Relaxed structures from a DFT study of MeSO3H adsorbed on hydroxylated α-Al2O3(0001), with 15.3 bridging OH per nm²

They can include metastable forms and reference structures, such as a clean host or a free molecule. Learned potentials proposed many of the starting structures, and made any amorphous part.

A slab (Al49CH25O87S), relaxed in r2SCAN+rVV10 with the first 35 atoms held:
163
Lattice="12.5758 0 0 -6.2879 10.891 0 0 0 28" pbc="T T F"
Al 0.001 0 5
Al 8.085 1.556 5
Al 3.594 3.112 5
Al -0.897 4.668 5
Al 7.187 6.224 5
Al 2.696 7.78 5
Al -1.796 9.335 5
O 11.002 0.59 5.137
O 1.299 1.069 5.137
O 3.871 1.453 5.137
O 6.511 2.146 5.137
O 9.383 2.625 5.137
O -0.621 3.009 5.137
O 2.019 3.702 5.137
O 4.892 4.181 5.137
O 7.464 4.565 5.137
O -2.472 5.258 5.137
O 0.401 5.737 5.137
O 2.972 6.121 5.137
O 5.612 6.814 5.137
O -4.091 7.293 5.137
O -1.519 7.677 5.137
O 1.121 8.369 5.137
O 3.994 8.848 5.137
O 6.565 9.233 5.137
O -3.37 9.925 5.137
O -0.498 10.404 5.137
O 2.074 10.789 5.137
Al 5.391 1.038 6.002
Al 0.899 2.594 6.002
Al 8.984 4.149 6.002
Al 4.492 5.705 6.002
Al 0.001 7.261 6.002
Al -4.49 8.817 6.002
Al 3.594 10.373 6.002
Al 2.699 0.519 6.28
Al 10.778 2.077 6.278
Al 6.288 3.631 6.281
Al 1.798 5.188 6.283
Al -2.693 6.743 6.281
Al 5.39 8.296 6.282
Al 0.898 9.853 6.282
O 4.276 0.064 7.282
O 6.79 0.557 7.277
O 9.601 0.934 7.284
O -0.217 1.62 7.277
O 2.296 2.112 7.278
O 5.105 2.487 7.279
O 7.866 3.178 7.277
O 10.382 3.671 7.277
O 0.612 4.043 7.277
O 3.378 4.734 7.278
O 5.89 5.227 7.277
O 8.698 5.601 7.279
O -1.114 6.289 7.279
O 1.4 6.782 7.28
O 4.208 7.158 7.28
O 6.971 7.845 7.28
O -3.091 8.339 7.279
O -0.282 8.712 7.279
O 2.482 9.401 7.284
O 4.993 9.898 7.282
O -4.772 10.267 7.277
Al 0.008 0.002 8.13
Al 8.078 1.555 8.147
Al 3.595 3.112 8.155
Al -0.897 4.67 8.153
Al 7.183 6.222 8.153
Al 2.697 7.776 8.159
Al -1.791 9.333 8.156
Al 5.382 1.037 8.618
Al 0.906 2.597 8.602
Al 8.975 4.164 8.604
Al 4.486 5.702 8.615
Al 0.001 7.26 8.617
Al -4.482 8.809 8.61
Al 3.591 10.37 8.615
O 9.184 2.527 9.45
O 8.369 0.125 9.472
O 11.193 0.487 9.489
O 1.104 0.956 9.466
O 3.863 1.675 9.467
O 6.696 2.029 9.469
O -0.624 3.217 9.457
O 2.207 3.595 9.451
O 4.709 4.071 9.463
O 7.46 4.787 9.464
O -2.284 5.141 9.465
O 0.215 5.624 9.464
O 2.971 6.347 9.467
O 5.796 6.698 9.469
O 8.3 7.183 9.466
O -1.519 7.901 9.463
O 1.308 8.259 9.471
O 3.812 8.747 9.474
O 6.561 9.441 9.455
O -3.19 9.813 9.471
O -0.679 10.299 9.467
Al 10.741 2.104 10.324
Al 2.707 0.515 10.415
Al 6.287 3.624 10.395
Al 1.801 5.18 10.407
Al -2.687 6.739 10.393
Al 5.385 8.28 10.395
Al 0.902 9.852 10.397
Al 8.067 1.571 10.724
Al 3.571 3.129 10.728
Al -0.902 4.694 10.735
Al 7.169 6.239 10.726
Al 2.669 7.792 10.736
Al -1.816 9.358 10.729
Al 6.299 10.841 10.671
H 0.515 2.174 11.509
O 6.957 0.445 11.618
O 9.647 1.135 11.578
O -0.288 1.583 11.588
O 2.399 2.019 11.558
O 5.112 2.649 11.564
O 7.671 3.095 11.622
O -2.021 3.54 11.588
H 8.409 3.728 11.637
O 0.632 4.207 11.552
O 3.177 4.651 11.618
O 6.039 5.109 11.606
O 8.709 5.76 11.569
O -1.326 6.209 11.626
O 1.537 6.666 11.602
O 4.218 7.333 11.573
O 6.764 7.765 11.625
O -2.95 8.223 11.6
O -0.275 8.884 11.571
O 2.277 9.319 11.633
O 5.159 9.804 11.624
O -4.772 10.45 11.591
O -2.221 10.876 11.623
H 4.799 0.62 11.674
H 3.93 5.263 11.654
H -0.568 6.816 11.669
H 7.523 8.372 11.661
H 3.035 9.925 11.667
H 5.558 9.504 12.445
H 7.331 0.16 12.455
H 9.719 1.459 12.479
H 2.476 1.852 12.507
H 5.253 2.864 12.485
H -1.773 3.366 12.503
H 0.793 4.253 12.505
H 6.399 4.832 12.451
H 8.884 6.005 12.477
H 1.83 6.366 12.466
H 4.381 7.55 12.49
H -2.592 7.964 12.452
H -0.113 9.122 12.483
H -4.647 10.75 12.497
H -0.57 1.637 12.58
O -0.887 2.006 13.973
O 1.45 1.356 14.174
O 0.816 3.72 14.354
S 0.443 2.334 14.579
C 0.196 2.138 16.319
H -0.098 1.109 16.514
H -0.581 2.83 16.635
H 1.137 2.369 16.813

A slab (Al49CH25O87S), relaxed in r2SCAN+rVV10 with the first 35 atoms held:
163
Lattice="12.5758 0 0 -6.2879 10.891 0 0 0 28" pbc="T T F"
Al 0.001 0 5
Al 8.085 1.556 5
Al 3.594 3.112 5
Al -0.897 4.668 5
Al 7.187 6.224 5
Al 2.696 7.78 5
Al -1.796 9.335 5
O 11.002 0.59 5.137
O 1.299 1.069 5.137
O 3.871 1.453 5.137
O 6.511 2.146 5.137
O 9.383 2.625 5.137
O -0.621 3.009 5.137
O 2.019 3.702 5.137
O 4.892 4.181 5.137
O 7.464 4.565 5.137
O -2.472 5.258 5.137
O 0.401 5.737 5.137
O 2.972 6.121 5.137
O 5.612 6.814 5.137
O -4.091 7.293 5.137
O -1.519 7.677 5.137
O 1.121 8.369 5.137
O 3.994 8.848 5.137
O 6.565 9.233 5.137
O -3.37 9.925 5.137
O -0.498 10.404 5.137
O 2.074 10.789 5.137
Al 5.391 1.038 6.002
Al 0.899 2.594 6.002
Al 8.984 4.149 6.002
Al 4.492 5.705 6.002
Al 0.001 7.261 6.002
Al -4.49 8.817 6.002
Al 3.594 10.373 6.002
Al 2.694 0.521 6.278
Al 10.778 2.075 6.281
Al 6.289 3.632 6.283
Al 1.798 5.187 6.281
Al -2.695 6.74 6.281
Al 5.39 8.297 6.283
Al 0.902 9.854 6.28
O 4.274 0.065 7.277
O 6.787 0.556 7.278
O 9.596 0.931 7.28
O -0.218 1.622 7.277
O 2.297 2.116 7.277
O 5.104 2.487 7.277
O 7.87 3.178 7.279
O 10.382 3.671 7.277
O 0.613 4.046 7.279
O 3.377 4.733 7.279
O 5.891 5.226 7.28
O 8.7 5.602 7.28
O -1.114 6.289 7.28
O 1.4 6.783 7.279
O 4.21 7.156 7.279
O 6.973 7.845 7.285
O -3.091 8.341 7.282
O -0.281 8.711 7.277
O 2.479 9.399 7.281
O 4.993 9.892 7.278
O -4.772 10.269 7.284
Al 12.57 0 8.147
Al -1.789 9.337 8.129
Al 8.086 1.556 8.156
Al 3.594 3.114 8.154
Al -0.902 4.666 8.153
Al 7.188 6.22 8.159
Al 2.701 7.777 8.156
Al 5.397 1.041 8.602
Al 0.891 2.608 8.604
Al 8.977 4.146 8.616
Al 4.492 5.704 8.617
Al 0.009 7.253 8.61
Al -4.494 8.814 8.615
Al 3.586 10.372 8.618
O 1.1 0.971 9.45
O 8.354 0.119 9.467
O 11.187 0.473 9.469
O 3.867 1.661 9.457
O 6.698 2.039 9.452
O 9.2 2.515 9.464
O -0.625 3.231 9.464
O 2.207 3.585 9.466
O 4.706 4.068 9.465
O 7.462 4.791 9.467
O -2.289 5.141 9.469
O 0.216 5.626 9.466
O 2.972 6.345 9.463
O 5.799 6.703 9.471
O 8.304 7.19 9.474
O -1.523 7.885 9.454
O 1.302 8.257 9.471
O 3.812 8.743 9.467
O 6.573 9.459 9.472
O -3.18 9.821 9.488
O -0.693 10.291 9.466
Al 2.657 0.548 10.324
Al 10.778 2.068 10.395
Al 6.292 3.624 10.407
Al 1.804 5.183 10.393
Al -2.7 6.723 10.395
Al 5.393 8.296 10.397
Al 0.91 9.85 10.415
Al 12.559 0.015 10.724
Al 8.062 1.573 10.728
Al 3.589 3.138 10.736
Al -0.916 4.682 10.726
Al 7.16 6.236 10.736
Al 2.675 7.802 10.729
Al -1.786 9.285 10.671
H 5.009 0.613 11.51
O 4.203 0.026 11.587
O 6.888 0.463 11.558
O 9.602 1.092 11.564
O -0.414 1.539 11.623
O 2.471 1.984 11.588
H 0.325 2.171 11.637
O 5.123 2.652 11.553
O 7.668 3.095 11.619
O -2.046 3.553 11.606
O 0.625 4.204 11.569
O 3.165 4.653 11.626
O 6.028 5.11 11.602
O 8.709 5.776 11.573
O -1.32 6.209 11.625
O 1.542 6.668 11.601
O 4.216 7.328 11.571
O 6.768 7.764 11.633
O -2.926 8.247 11.624
O -0.281 8.894 11.59
O 2.27 9.321 11.623
O 5.16 9.78 11.618
O -4.726 10.469 11.577
H 8.421 3.706 11.654
H 3.923 5.261 11.669
H -0.562 6.816 11.661
H 7.526 8.37 11.667
H 3.002 9.956 11.673
H -2.526 7.948 12.445
H 6.967 0.295 12.507
H 9.743 1.309 12.486
H 2.717 1.808 12.503
H 5.283 2.698 12.507
H -1.685 3.276 12.452
H 0.799 4.449 12.477
H 6.322 4.812 12.466
H 8.872 5.995 12.49
H 1.899 6.408 12.453
H 4.378 7.566 12.483
H -0.157 9.193 12.497
H 5.534 9.495 12.455
H -4.653 10.791 12.479
H 3.918 0.076 12.58
O 3.595 0.436 13.97
O -0.355 10.682 14.171
O 5.292 2.152 14.365
S 4.923 0.764 14.581
C 4.672 0.554 16.319
H -1.908 10.414 16.504
H 3.892 1.241 16.638
H 5.611 0.783 16.818
